Relaxed point defects in ScNa3Ge2Se6 (P-31c)

Each is one defect in a periodic cell, named by the atoms that it adds and removes. Nearby atoms may have rearranged, and its site needn't be the most stable one. Unless it was free, the lattice is the bulk crystal's, which may come from another functional.

Na in place of one Se atom (Ge12Na19Sc6Se35, charge -1), loosely relaxed in r2SCAN+rVV10:
72
Lattice="10.1903 5.8834 0 0 11.7668 0 0 0 14.8478" pbc="T T T"
Na 6.686 15.524 0.057
Na 0.203 8.292 0.2
Na 8.62 11.356 0.178
Na 6.778 7.939 0.32
Na 3.471 13.604 0.297
Ge 9.933 6.008 1.876
Se 2.23 11.586 1.919
Se 5.724 5.77 1.963
Se 2.373 7.93 1.97
Se 8.959 8.9 1.976
Se 5.424 9.951 2.023
Se 2.096 4.072 2.073
Se 8.784 15.457 2.07
Se 5.533 13.859 2.18
Ge 6.942 11.875 2.302
Ge 3.455 5.924 2.582
Sc 3.329 9.903 3.687
Sc 6.746 15.65 3.745
Na 3.258 1.913 3.797
Na 0.015 7.904 3.824
Na 6.777 7.991 3.753
Sc 0.055 3.872 3.967
Ge 10.043 5.927 4.431
Ge 6.815 11.772 4.747
Ge 3.406 5.93 4.977
Se 7.856 5.752 5.393
Se 1.198 10.018 5.358
Se 0.91 1.976 5.506
Se 1.105 5.802 5.55
Se 4.333 8.018 5.534
Se 4.544 11.58 5.469
Se 4.632 4.024 5.602
Se 8.091 9.955 5.635
Se 7.719 13.83 5.552
Na 6.778 7.825 7.172
Na 3.386 13.671 7.172
Na 10.161 13.835 7.181
Na 6.82 3.99 7.534
Na 3.328 9.849 7.503
Na 0.033 3.915 7.581
Se 8.865 7.733 9.349
Se 2.274 11.912 9.34
Se 5.526 13.635 9.316
Se 2.446 3.783 9.366
Se 5.662 6.039 9.41
Se 2.092 7.742 9.378
Se 5.847 9.663 9.364
Se 9.122 11.925 9.364
Se 9.197 15.536 9.396
Ge 6.833 11.747 9.872
Ge 10.18 17.626 9.915
Ge 3.383 5.862 9.988
Na 0.034 3.871 11.143
Sc 0.027 7.799 11.148
Na 3.455 9.771 11.11
Sc 3.456 13.674 11.072
Sc 6.798 7.783 11.153
Na 6.791 15.666 11.201
Ge 6.795 11.723 12.255
Ge 10.175 17.589 12.297
Ge 3.385 5.826 12.39
Se 1.405 1.743 12.822
Se 1.069 9.679 12.817
Se 4.354 3.75 12.939
Se 4.711 7.709 12.943
Se 7.799 9.666 12.885
Se 4.542 11.925 12.886
Se 1.09 6.031 13.014
Se 7.926 6.05 12.978
Se 8.124 13.561 12.986
Na 0.536 3.45 14.717
Na 3.468 9.832 14.784

Na in place of one Se atom (Ge12Na19Sc6Se35, charge -3), loosely relaxed in r2SCAN+rVV10:
72
Lattice="10.1903 5.8834 0 0 11.7668 0 0 0 14.8478" pbc="T T T"
Na 0.159 8.214 0.103
Na 3.549 13.534 0.143
Na 6.782 8.027 0.185
Ge 9.972 6.01 1.833
Se 5.716 5.777 1.921
Se 2.273 11.599 1.925
Se 2.088 4.064 2.039
Se 2.347 7.942 1.95
Se 8.97 8.84 1.978
Se 5.445 9.934 2.026
Se 8.786 15.452 2.025
Se 5.556 13.826 2.152
Ge 6.978 11.84 2.295
Ge 3.439 5.926 2.53
Na 6.789 7.978 3.734
Sc 3.341 9.902 3.678
Sc 6.747 15.64 3.695
Na 3.279 1.921 3.774
Na 10.181 13.798 3.821
Sc 0.058 3.869 3.948
Ge 10.055 5.913 4.399
Ge 6.826 11.767 4.746
Ge 3.405 5.927 4.931
Se 1.205 10.006 5.344
Se 7.859 5.741 5.358
Se 0.922 1.97 5.478
Se 1.107 5.809 5.526
Se 4.347 8.005 5.506
Se 4.551 11.571 5.466
Se 7.713 13.844 5.538
Se 4.632 4.02 5.559
Se 8.115 9.953 5.637
Na 6.792 7.777 7.232
Na 3.361 13.688 7.246
Na 10.184 13.837 7.271
Na 0.125 3.918 7.648
Na 6.769 4.041 7.606
Na 3.331 9.756 7.571
Se 5.509 13.63 9.248
Se 8.907 7.746 9.311
Se 5.856 9.668 9.267
Se 2.266 11.861 9.309
Se 9.113 11.94 9.293
Se 9.159 15.548 9.392
Se 2.495 3.831 9.521
Se 2.099 7.664 9.544
Se 5.586 6.065 9.56
Ge 6.826 11.75 9.794
Ge 10.176 17.617 9.901
Ge 3.387 5.861 10.602
Na 3.435 9.748 11.042
Na 0.074 3.865 11.098
Sc 3.466 13.684 11.103
Na 6.769 3.942 11.152
Sc 0.019 7.745 11.199
Sc 6.776 7.812 11.165
Ge 6.786 11.724 12.185
Ge 10.169 17.588 12.298
Se 4.484 3.546 12.845
Se 4.839 7.995 12.839
Se 1.074 9.683 12.828
Se 7.926 9.731 12.805
Se 4.532 11.763 12.812
Se 1.391 1.734 12.864
Se 7.956 13.676 12.905
Se 0.784 5.965 12.985
Se 7.927 6.066 13.002
Ge 3.413 5.845 13.247
Na 0.459 3.56 14.64
Na 3.494 9.797 14.722
Na 8.552 11.536 14.84
Na 6.647 15.547 14.813

Na in place of one Se atom (Ge12Na19Sc6Se35, charge +2, atomic moments summing to 0.6 μB), loosely relaxed in r2SCAN+rVV10:
72
Lattice="10.1903 5.8834 0 0 11.7668 0 0 0 14.8478" pbc="T T T"
Na 0.121 8.049 0.065
Na 3.37 2.068 0.192
Na 6.773 7.744 0.189
Na 6.598 11.769 0.188
Se 1.91 4.097 1.941
Se 5.616 5.597 1.888
Se 2.364 7.929 1.899
Se 2.325 11.596 1.894
Se 8.893 15.805 1.913
Se 9.186 8.008 1.981
Se 5.545 9.867 2.039
Se 5.94 13.719 2.111
Ge 0.04 0.034 2.476
Ge 3.359 5.882 2.52
Ge 6.439 11.688 3.485
Sc 3.391 9.747 3.646
Na 3.385 2.055 3.651
Sc 6.788 3.93 3.743
Na 6.734 7.732 3.666
Na 0.064 7.935 3.756
Sc 0.132 3.714 3.94
Ge 3.389 5.872 4.917
Ge 0.023 11.712 4.873
Se 8.012 9.963 5.167
Se 4.67 11.655 5.209
Se 7.832 13.796 5.39
Se 4.71 4.002 5.506
Se 1.086 5.701 5.471
Se 7.944 5.739 5.458
Se 4.361 7.95 5.476
Se 1.363 9.878 5.485
Se 1.077 1.961 5.58
Ge 6.934 11.822 6.581
Na 6.839 7.835 7.179
Na 0.03 7.919 7.218
Na 3.455 13.745 7.237
Na 0.015 3.887 7.583
Na 3.389 9.776 7.604
Na 6.905 15.74 7.559
Se 2.469 3.82 9.322
Se 5.699 6.088 9.336
Se 2.115 7.762 9.328
Se 8.903 7.777 9.319
Se 5.858 9.679 9.284
Se 2.325 11.956 9.318
Se 9.136 11.954 9.274
Se 5.534 13.684 9.273
Se 9.258 15.589 9.349
Ge 6.839 11.774 9.75
Ge 0.041 0.023 9.89
Ge 3.428 5.893 9.924
Sc 3.426 1.98 11.082
Na 0.045 3.918 11.092
Na 6.835 3.954 11.108
Sc 6.828 7.813 11.113
Sc 0.07 7.86 11.102
Na 3.438 9.802 11.091
Ge 6.835 11.759 12.125
Ge 3.413 5.874 12.317
Ge 0.04 11.771 12.276
Se 1.05 9.718 12.835
Se 1.37 1.857 12.864
Se 4.406 3.809 12.888
Se 1.125 6.075 12.908
Se 7.962 6.095 12.902
Se 4.732 7.753 12.889
Se 7.775 9.733 12.91
Se 4.584 11.97 12.871
Se 8.118 13.604 12.898
Na 0.086 3.782 14.54
Na 6.811 3.956 14.612
Na 3.402 9.77 14.633

Sc in place of one Na atom (Ge12Na17Sc7Se36, charge +2), loosely relaxed in r2SCAN+rVV10:
72
Lattice="10.1903 5.8834 0 0 11.7668 0 0 0 14.8478" pbc="T T T"
Na 3.389 1.972 0.037
Na 6.79 7.856 0.112
Na 10.186 13.746 0.092
Se 5.721 5.7 1.921
Se 2.396 7.942 1.897
Se 9.183 7.988 1.933
Se 5.48 9.864 1.941
Se 9.075 11.61 1.892
Se 8.909 15.783 1.905
Se 2.208 3.908 2.07
Se 2.325 11.729 2.062
Se 5.673 13.797 2.051
Ge 3.464 5.928 2.513
Ge 10.14 5.938 2.525
Ge 6.8 11.711 2.518
Sc 6.848 3.964 3.709
Na 6.791 7.846 3.718
Na 0.003 7.855 3.699
Sc 3.392 9.741 3.708
Sc 10.122 9.85 3.708
Sc 3.413 13.728 3.709
Ge 3.333 5.907 4.892
Ge 0.006 11.691 4.904
Ge 6.852 11.794 4.899
Se 1.123 2.027 5.345
Se 4.596 3.896 5.363
Se 4.481 11.729 5.36
Se 1.079 5.709 5.481
Se 7.917 5.725 5.517
Se 4.378 7.935 5.515
Se 1.327 9.849 5.498
Se 8.073 9.872 5.524
Se 7.789 13.863 5.478
Na 6.781 7.839 7.323
Na 10.18 13.726 7.305
Na 3.384 1.96 7.381
Na 0.027 3.933 7.671
Na 3.387 9.821 7.68
Na 6.791 15.663 7.671
Se 5.668 6.058 9.345
Se 8.892 7.77 9.334
Se 5.82 9.709 9.346
Se 2.422 3.825 9.367
Se 2.084 7.771 9.351
Se 2.273 11.945 9.364
Se 9.074 11.957 9.36
Se 5.491 13.652 9.355
Se 9.221 15.58 9.36
Ge 3.395 5.9 9.94
Ge 10.184 5.887 9.936
Ge 6.8 11.774 9.938
Na 6.799 3.926 11.132
Sc 0.005 7.844 11.144
Sc 6.798 7.843 11.122
Na 3.398 9.8 11.134
Na 10.182 9.81 11.133
Sc 3.401 13.727 11.133
Ge 3.392 5.885 12.331
Ge 6.794 11.754 12.328
Ge 10.178 17.641 12.327
Se 1.293 1.873 12.897
Se 4.381 3.823 12.904
Se 1.115 6.067 12.93
Se 7.901 6.08 12.913
Se 4.704 7.758 12.904
Se 0.989 9.71 12.921
Se 7.773 9.695 12.907
Se 4.511 11.954 12.908
Se 8.086 13.639 12.917
Na 0.007 3.896 14.595
Na 6.775 3.926 14.59
Na 3.421 9.824 14.597

Sc in place of one Na atom (Ge12Na17Sc7Se36, charge +1, atomic moments summing to 0.7 μB), relaxed in r2SCAN+rVV10:
72
Lattice="10.1903 5.8834 0 0 11.7668 0 0 0 14.8478" pbc="T T T"
Na 3.399 1.968 0.072
Na 6.787 7.85 0.148
Na 10.182 13.752 0.131
Se 5.708 5.705 1.924
Se 2.396 7.954 1.899
Se 5.502 9.859 1.938
Se 9.09 11.622 1.897
Se 8.887 15.755 1.911
Se 2.211 3.913 2.039
Se 9.148 8.001 1.96
Se 5.686 13.787 2.028
Se 2.354 11.743 2.072
Ge 3.448 5.935 2.536
Ge 10.146 5.926 2.469
Ge 6.812 11.719 2.511
Sc 6.829 3.948 3.708
Na 6.783 7.832 3.727
Sc 3.394 9.779 3.71
Sc 10.168 9.819 3.708
Sc 3.412 13.727 3.709
Na 10.189 13.746 3.692
Ge 3.339 5.904 4.929
Ge 6.855 11.778 4.9
Ge 10.179 17.59 4.866
Se 1.124 2.026 5.368
Se 4.595 3.881 5.358
Se 4.501 11.72 5.397
Se 1.056 5.734 5.465
Se 7.906 5.712 5.519
Se 4.389 7.95 5.508
Se 1.313 9.855 5.48
Se 8.07 9.852 5.524
Se 7.795 13.844 5.491
Na 3.386 1.962 7.347
Na 6.777 7.83 7.285
Na 10.184 13.739 7.271
Na 0.027 3.931 7.618
Na 3.386 9.825 7.622
Na 6.788 15.662 7.62
Se 5.669 6.057 9.348
Se 8.889 7.773 9.338
Se 5.82 9.709 9.347
Se 2.419 3.827 9.368
Se 2.085 7.775 9.352
Se 2.276 11.944 9.366
Se 9.076 11.956 9.36
Se 5.492 13.658 9.36
Se 9.219 15.583 9.365
Ge 3.394 5.902 9.941
Ge 10.185 5.891 9.937
Ge 6.801 11.776 9.936
Na 6.799 3.929 11.133
Sc 0.004 7.844 11.143
Sc 6.797 7.844 11.122
Na 3.398 9.8 11.133
Na 10.182 9.811 11.134
Sc 3.4 13.728 11.133
Ge 3.39 5.885 12.332
Ge 6.794 11.753 12.326
Ge 10.178 17.641 12.328
Se 1.293 1.876 12.9
Se 4.385 3.823 12.902
Se 1.111 6.07 12.929
Se 7.899 6.078 12.913
Se 4.701 7.76 12.902
Se 0.99 9.709 12.92
Se 7.775 9.694 12.908
Se 4.509 11.951 12.903
Se 8.085 13.64 12.912
Na 6.776 3.918 14.643
Na 0.006 3.897 14.652
Na 3.42 9.827 14.65

Sc in place of one Ge atom (Ge11Na18Sc7Se36, charge +1), loosely relaxed in r2SCAN+rVV10:
72
Lattice="10.1903 5.8834 0 0 11.7668 0 0 0 14.8478" pbc="T T T"
Na 10.079 13.551 0.245
Na 3.473 13.745 0.202
Na 6.797 7.849 0.282
Sc 0.1 11.464 0.678
Se 2.384 11.555 1.749
Se 2.404 7.916 1.811
Se 5.66 5.653 1.878
Se 9.067 11.433 1.944
Se 8.868 15.657 1.891
Se 2.071 3.97 1.957
Se 5.582 9.794 1.953
Se 5.753 13.749 1.954
Ge 3.379 5.882 2.483
Se 9.467 7.454 2.481
Ge 6.795 11.719 2.545
Sc 3.35 9.843 3.539
Na 10.187 13.689 3.646
Sc 6.771 15.651 3.645
Na 3.345 1.937 3.707
Sc 0.032 3.939 3.815
Na 6.68 7.825 3.767
Ge 10.017 6.184 4.57
Ge 3.381 5.901 4.883
Ge 6.769 11.737 4.934
Se 1.133 10.133 5.044
Se 7.86 5.713 5.372
Se 4.469 11.568 5.436
Se 4.709 4.035 5.477
Se 1.112 5.745 5.513
Se 4.223 8.028 5.459
Se 8.084 9.866 5.539
Se 7.744 13.829 5.469
Se 0.956 2.113 5.564
Na 6.713 7.834 7.207
Na 0.016 7.959 7.173
Na 3.429 13.738 7.226
Na 6.805 3.943 7.581
Na 3.337 9.861 7.554
Na 10.178 9.87 7.635
Se 2.44 3.836 9.388
Se 5.697 6.088 9.408
Se 2.09 7.817 9.405
Se 8.871 7.792 9.376
Se 5.849 9.706 9.375
Se 2.295 11.969 9.391
Se 9.086 12.022 9.365
Se 5.489 13.664 9.37
Se 9.236 15.602 9.389
Ge 0.01 0.037 9.883
Ge 6.811 11.789 9.943
Ge 3.406 5.919 9.956
Sc 3.439 1.99 11.158
Na 6.795 3.934 11.171
Na 0.002 3.967 11.152
Sc 0.003 7.845 11.17
Sc 6.799 7.88 11.175
Na 3.435 9.819 11.171
Ge 0.014 0.045 12.274
Ge 3.408 5.896 12.343
Ge 6.803 11.763 12.33
Se 4.38 3.834 12.932
Se 1.127 6.116 12.93
Se 4.739 7.749 12.941
Se 4.527 11.977 12.919
Se 8.104 13.646 12.915
Se 1.293 1.885 13.014
Se 7.787 9.711 12.961
Se 7.999 6.11 13.108
Se 0.932 9.808 13.151
Na 0.049 4 14.67
Na 3.601 9.796 14.673
Na 6.753 15.55 14.716

Sc in place of one Ge atom (Ge11Na18Sc7Se36, charge -1), loosely relaxed in r2SCAN+rVV10:
72
Lattice="10.1903 5.8834 0 0 11.7668 0 0 0 14.8478" pbc="T T T"
Na 3.412 1.989 0.21
Na 6.782 7.871 0.226
Na 10.172 13.693 0.216
Sc 0.014 11.747 1.644
Se 2.079 4.043 1.903
Se 5.677 5.666 1.895
Se 2.434 7.964 1.893
Se 9.11 8.117 1.934
Se 2.517 11.621 1.946
Se 8.785 15.567 1.944
Se 5.594 9.816 2.005
Se 9.079 11.68 1.98
Se 5.697 13.781 1.99
Ge 3.404 5.902 2.501
Ge 6.792 11.77 2.546
Na 3.339 1.985 3.741
Na 6.825 7.785 3.727
Na 0.025 7.877 3.727
Sc 3.402 9.819 3.71
Sc 10.176 9.808 3.712
Sc 6.779 15.671 3.721
Ge 0.002 11.751 4.368
Ge 3.392 5.885 4.902
Ge 6.788 11.75 4.936
Se 0.909 2.039 5.377
Se 7.97 5.643 5.373
Se 1.312 9.933 5.378
Se 4.665 3.99 5.51
Se 1.117 5.741 5.492
Se 4.402 7.933 5.489
Se 8.105 9.877 5.524
Se 4.514 11.579 5.523
Se 7.749 13.826 5.525
Na 3.289 1.945 7.168
Na 6.852 7.754 7.156
Na 0.03 7.942 7.163
Na 0.04 3.908 7.53
Na 6.803 3.96 7.537
Na 3.368 9.79 7.526
Se 5.847 9.684 9.336
Se 9.075 11.978 9.338
Se 5.463 13.647 9.328
Se 2.421 3.821 9.371
Se 5.679 6.066 9.37
Se 2.09 7.783 9.364
Se 8.885 7.774 9.36
Se 2.278 11.946 9.368
Se 9.218 15.587 9.372
Ge 0 0.011 9.935
Ge 3.397 5.898 9.943
Ge 6.793 11.776 9.901
Sc 0.003 7.848 11.14
Sc 6.801 7.846 11.139
Na 3.42 9.806 11.142
Na 10.179 9.827 11.138
Sc 3.4 13.726 11.134
Na 6.782 15.675 11.138
Ge 3.393 5.88 12.334
Ge 10.182 5.878 12.325
Ge 6.787 11.761 12.29
Se 1.287 1.876 12.944
Se 4.371 3.814 12.905
Se 1.11 6.087 12.912
Se 4.708 7.753 12.909
Se 7.762 9.704 12.902
Se 4.515 11.971 12.902
Se 8.097 13.63 12.893
Se 7.909 6.067 12.962
Se 0.986 9.718 12.969
Na 3.547 9.845 14.747
Na 10.104 9.897 14.734
Na 6.749 15.549 14.736

Sc in place of one Ge atom (Ge11Na18Sc7Se36, charge -3), loosely relaxed in r2SCAN+rVV10:
72
Lattice="10.1903 5.8834 0 0 11.7668 0 0 0 14.8478" pbc="T T T"
Na 3.408 2.059 0.111
Na 0.042 7.78 0.115
Na 6.733 7.823 0.117
Sc 0.01 11.757 1.371
Se 2.085 4.049 1.909
Se 5.67 5.669 1.901
Se 2.431 7.957 1.902
Se 9.112 8.103 1.91
Se 2.488 11.627 1.914
Se 8.807 15.587 1.918
Se 5.589 9.818 1.975
Se 9.085 11.683 1.96
Se 5.697 13.785 1.969
Ge 3.404 5.904 2.525
Ge 6.792 11.769 2.516
Na 3.342 1.985 3.715
Na 6.818 7.793 3.709
Na 0.023 7.878 3.714
Sc 3.387 9.826 3.689
Sc 10.18 9.798 3.694
Sc 6.793 15.681 3.701
Ge 0 11.753 4.222
Ge 3.395 5.883 4.924
Ge 6.788 11.75 4.914
Se 0.912 2.036 5.327
Se 7.974 5.647 5.327
Se 1.307 9.939 5.33
Se 4.672 3.978 5.504
Se 1.11 5.745 5.492
Se 4.408 7.941 5.486
Se 8.102 9.87 5.502
Se 4.509 11.586 5.5
Se 7.753 13.827 5.502
Na 3.271 1.905 7.235
Na 6.902 7.766 7.237
Na 10.189 13.864 7.232
Na 0.013 3.845 7.573
Na 6.865 3.967 7.578
Na 3.328 9.838 7.573
Se 2.433 3.831 9.294
Se 5.676 6.07 9.3
Se 2.082 7.779 9.297
Se 5.808 9.695 9.312
Se 9.076 11.932 9.3
Se 5.498 13.661 9.29
Se 8.92 7.712 9.544
Se 2.209 11.972 9.547
Se 9.259 15.646 9.547
Ge 3.398 5.905 9.877
Ge 6.792 11.769 9.871
Ge 0.007 0.016 10.576
Sc 3.371 1.983 11.149
Na 3.402 9.83 11.097
Na 10.171 9.816 11.085
Na 6.804 15.657 11.085
Sc 6.81 7.8 11.157
Sc 0.02 7.865 11.15
Ge 3.396 5.883 12.279
Ge 6.782 11.751 12.275
Se 4.489 3.877 12.841
Se 4.608 7.824 12.849
Se 1.386 2.121 12.856
Se 1.109 5.96 12.851
Se 7.671 5.994 12.869
Se 1.116 9.516 12.873
Se 7.76 9.7 12.908
Se 4.518 11.978 12.915
Se 8.094 13.609 12.902
Ge 10.188 17.644 13.21
Na 3.48 9.828 14.682
Na 10.141 9.858 14.671
Na 6.771 15.591 14.677

Sc in place of one Ge atom (Ge11Na18Sc7Se36, charge -2, atomic moments summing to 0.6 μB), loosely relaxed in r2SCAN+rVV10:
72
Lattice="10.1903 5.8834 0 0 11.7668 0 0 0 14.8478" pbc="T T T"
Na 3.419 2.03 0.166
Na 0.014 7.784 0.173
Na 6.748 7.855 0.18
Sc 0.009 11.752 1.42
Se 2.083 4.047 1.906
Se 5.672 5.671 1.899
Se 2.433 7.957 1.897
Se 9.118 8.103 1.908
Se 2.49 11.625 1.916
Se 8.8 15.584 1.919
Se 5.589 9.821 1.99
Se 9.081 11.679 1.972
Se 5.701 13.783 1.979
Ge 3.404 5.902 2.516
Ge 6.793 11.77 2.535
Na 3.345 1.983 3.721
Na 6.819 7.795 3.714
Na 0.024 7.878 3.717
Sc 3.388 9.819 3.694
Sc 10.185 9.801 3.699
Sc 6.785 15.682 3.707
Ge -0.001 11.752 4.232
Ge 3.394 5.882 4.915
Ge 6.788 11.752 4.93
Se 0.909 2.028 5.324
Se 7.979 5.648 5.323
Se 1.303 9.944 5.327
Se 4.669 3.981 5.509
Se 1.113 5.743 5.495
Se 4.403 7.938 5.488
Se 8.107 9.873 5.506
Se 4.508 11.58 5.504
Se 7.752 13.831 5.51
Na 3.272 1.915 7.193
Na 6.885 7.759 7.191
Na 0.018 7.972 7.192
Na 3.337 9.816 7.55
Na 0.025 3.865 7.553
Na 6.842 3.971 7.561
Se 2.43 3.82 9.328
Se 5.679 6.073 9.333
Se 2.085 7.779 9.33
Se 5.829 9.688 9.323
Se 9.075 11.959 9.314
Se 5.474 13.652 9.306
Se 8.907 7.729 9.488
Se 2.23 11.958 9.492
Se 9.245 15.624 9.491
Ge 3.398 5.898 9.905
Ge 6.792 11.774 9.885
Ge 0.002 0.009 10.326
Na 3.414 9.822 11.122
Na 10.172 9.82 11.111
Na 6.796 15.666 11.113
Sc 3.392 1.975 11.151
Sc 0.013 7.846 11.155
Sc 6.795 7.83 11.156
Ge 3.394 5.88 12.301
Ge 6.786 11.759 12.282
Ge 10.189 17.642 12.812
Se 1.356 2.046 12.919
Se 4.446 3.855 12.87
Se 1.109 6.004 12.878
Se 7.734 6.028 12.938
Se 4.641 7.795 12.879
Se 1.092 9.564 12.939
Se 7.758 9.705 12.909
Se 4.521 11.977 12.915
Se 8.097 13.62 12.903
Na 3.516 9.833 14.716
Na 10.124 9.885 14.701
Na 6.755 15.576 14.706

Sc in place of one Se atom (Ge12Na18Sc7Se35, charge +1), loosely relaxed in r2SCAN+rVV10:
72
Lattice="10.1903 5.8834 0 0 11.7668 0 0 0 14.8478" pbc="T T T"
Na 6.69 15.549 0.005
Na 9.673 8.265 0.065
Na 6.439 7.903 0.192
Na 3.455 13.505 0.24
Na 0.168 9.176 0.257
Sc 1.008 5.621 0.71
Ge 6.567 11.758 1.717
Se 9.121 10.635 1.754
Se 2.122 7.658 1.901
Se 2.043 11.405 1.89
Se 2.273 3.841 2.016
Se 5.724 5.79 1.994
Se 5.207 9.63 2.064
Se 8.685 15.872 2.136
Se 5.501 14.006 2.169
Ge 9.929 6.225 2.357
Ge 3.524 5.806 2.692
Na 6.638 7.831 3.845
Sc 3.256 9.839 3.782
Na 3.306 13.505 3.834
Na 9.971 13.802 3.768
Sc 6.661 3.87 3.859
Sc 0.085 3.849 3.973
Ge 6.759 11.686 4.318
Ge 10.051 5.89 4.77
Ge 3.333 5.864 5.097
Se 8.059 9.838 5.315
Se 4.58 11.457 5.366
Se 7.614 13.689 5.411
Se 1.01 5.781 5.496
Se 1.148 9.886 5.472
Se 0.996 1.976 5.582
Se 7.821 5.718 5.564
Se 4.251 7.954 5.585
Se 4.578 3.973 5.669
Na 6.779 7.874 7.234
Na 10.037 13.757 7.236
Na 3.472 13.569 7.253
Na 3.324 9.823 7.58
Na 10.158 9.788 7.591
Na 6.813 15.672 7.618
Se 8.887 7.755 9.344
Se 2.455 3.747 9.371
Se 5.7 6.027 9.416
Se 2.103 7.711 9.359
Se 5.903 9.684 9.393
Se 2.314 11.918 9.371
Se 9.142 11.908 9.416
Se 5.565 13.614 9.4
Se 9.218 15.571 9.399
Ge 0.02 0.011 9.897
Ge 3.406 5.827 9.923
Ge 6.871 11.745 10.019
Sc 0.013 7.842 11.119
Na 3.533 9.782 11.053
Sc 3.488 13.686 11.13
Na 0.018 3.838 11.212
Sc 6.833 7.806 11.157
Na 6.852 15.648 11.239
Ge 3.48 5.786 12.314
Ge 0.069 11.764 12.279
Ge 6.891 11.733 12.42
Se 1.183 9.716 12.694
Se 1.403 1.833 12.92
Se 4.695 7.72 12.866
Se 4.592 11.929 12.936
Se 4.426 3.748 12.97
Se 1.171 6.013 12.952
Se 7.787 9.621 12.977
Se 8.234 13.588 13.05
Se 8.026 6.086 13.067
Na 3.47 9.794 14.645

Sc in place of one Se atom (Ge12Na18Sc7Se35, charge +3), loosely relaxed in r2SCAN+rVV10:
72
Lattice="10.1903 5.8834 0 0 11.7668 0 0 0 14.8478" pbc="T T T"
Na 3.266 2.167 0.247
Na 0.12 7.942 0.191
Na 6.728 7.691 0.263
Se 5.642 9.969 1.836
Se 6.078 13.63 1.843
Se 5.636 5.574 1.929
Se 2.443 7.967 1.941
Se 2.335 11.62 1.888
Se 8.924 15.811 1.907
Se 1.93 4.091 1.996
Se 9.19 8.014 1.996
Ge 0.052 0.047 2.494
Ge 3.372 5.881 2.542
Ge 7.464 11.583 2.503
Na 6.801 7.755 3.736
Sc 3.413 9.829 3.708
Na 3.442 13.726 3.697
Sc 6.855 15.703 3.732
Na 0.091 7.936 3.782
Sc 0.1 3.733 3.976
Ge 3.41 5.873 4.922
Ge 0.047 11.714 4.89
Ge 6.919 11.714 4.851
Se 4.633 11.58 5.376
Se 4.74 3.985 5.461
Se 1.119 5.698 5.507
Se 7.971 5.663 5.489
Se 4.392 7.959 5.452
Se 1.389 9.879 5.496
Se 7.808 13.817 5.463
Se 1.064 1.968 5.609
Se 8.136 9.805 5.57
Na 6.793 7.793 7.25
Na 0.009 7.879 7.244
Na 3.497 13.697 7.232
Na 6.825 3.951 7.611
Na 3.43 9.819 7.598
Na 0.032 3.905 7.656
Se 2.461 3.84 9.335
Se 5.817 9.686 9.338
Se 9.105 11.964 9.332
Se 5.485 13.709 9.338
Se 5.663 6.107 9.394
Se 2.067 7.773 9.366
Se 8.867 7.798 9.415
Se 2.286 11.969 9.4
Se 9.214 15.594 9.416
Ge 6.796 11.789 9.65
Ge 3.389 5.917 9.975
Ge 10.189 5.913 9.968
Sc 3.34 2.043 11.105
Na 0.037 3.928 11.149
Sc 0.042 7.867 11.148
Na 3.355 9.77 11.12
Na 6.797 3.987 11.169
Sc 6.774 7.811 11.161
Ge 6.826 11.78 12.027
Ge 10.184 5.9 12.349
Ge 3.377 5.887 12.363
Se 1.327 1.876 12.927
Se 4.376 3.823 12.933
Se 4.693 7.766 12.939
Se 0.953 9.707 12.922
Se 1.087 6.081 12.952
Se 7.914 6.141 12.958
Se 4.562 11.977 12.958
Se 7.671 9.838 13.101
Se 8.022 13.551 13.062
Na 3.277 9.709 14.649
Na 0.06 3.869 14.658
Na 6.809 4.016 14.651
Sc 6.421 11.779 14.837

Sc in place of one Se atom (Ge12Na18Sc7Se35, charge +5), loosely relaxed in r2SCAN+rVV10:
72
Lattice="10.1903 5.8834 0 0 11.7668 0 0 0 14.8478" pbc="T T T"
Na 0.15 7.99 0.141
Na 3.207 2.157 0.2
Na 6.854 7.627 0.208
Se 5.593 9.915 1.72
Se 5.95 13.695 1.812
Se 5.662 5.605 1.911
Se 2.418 7.94 1.903
Se 2.347 11.612 1.906
Se 8.911 15.812 1.895
Se 1.927 4.117 1.971
Se 9.227 8.025 2.025
Ge 0.057 0.037 2.496
Ge 3.391 5.888 2.523
Ge 6.261 11.72 3.05
Na 3.357 2.08 3.656
Sc 6.855 4.012 3.716
Na 6.845 7.715 3.732
Sc 3.345 9.728 3.652
Na 0.122 7.932 3.77
Sc 0.208 3.694 3.993
Ge 3.44 5.887 4.904
Ge 0.076 11.676 4.888
Se 4.737 11.654 5.155
Ge 7.21 11.723 5.217
Se 4.763 3.995 5.444
Se 4.437 7.98 5.416
Se 8.006 5.616 5.514
Se 1.157 5.692 5.511
Se 1.43 9.854 5.494
Se 7.907 13.899 5.534
Se 1.088 1.924 5.635
Se 8.236 9.717 5.65
Na 6.77 7.728 7.29
Na 0.09 7.897 7.297
Na 3.484 13.758 7.262
Na 0.117 3.891 7.718
Na 6.821 3.983 7.68
Na 3.386 9.767 7.65
Se 2.487 3.845 9.338
Se 5.82 9.694 9.306
Se 9.125 11.954 9.313
Se 5.503 13.703 9.313
Se 5.664 6.105 9.4
Se 2.091 7.763 9.378
Se 8.873 7.795 9.389
Se 2.304 11.964 9.365
Se 9.221 15.582 9.408
Ge 6.816 11.787 9.604
Ge 0.013 0.026 9.922
Ge 3.404 5.911 10.009
Sc 3.346 2.041 11.084
Na 0.062 3.918 11.132
Sc 6.777 7.806 11.136
Sc 0.075 7.861 11.123
Na 3.361 9.756 11.116
Na 6.792 3.988 11.154
Ge 6.838 11.761 11.987
Ge 0.01 0.009 12.297
Ge 3.384 5.89 12.396
Se 1.343 1.856 12.893
Se 4.374 3.811 12.938
Se 7.936 6.144 12.903
Se 0.947 9.702 12.886
Se 4.563 11.957 12.936
Se 1.081 6.077 12.955
Se 4.716 7.762 12.967
Se 7.657 9.847 13.135
Se 7.972 13.515 13.164
Na 0.105 3.818 14.586
Na 6.808 4.124 14.556
Na 3.221 9.717 14.594
Sc 6.429 11.804 14.727
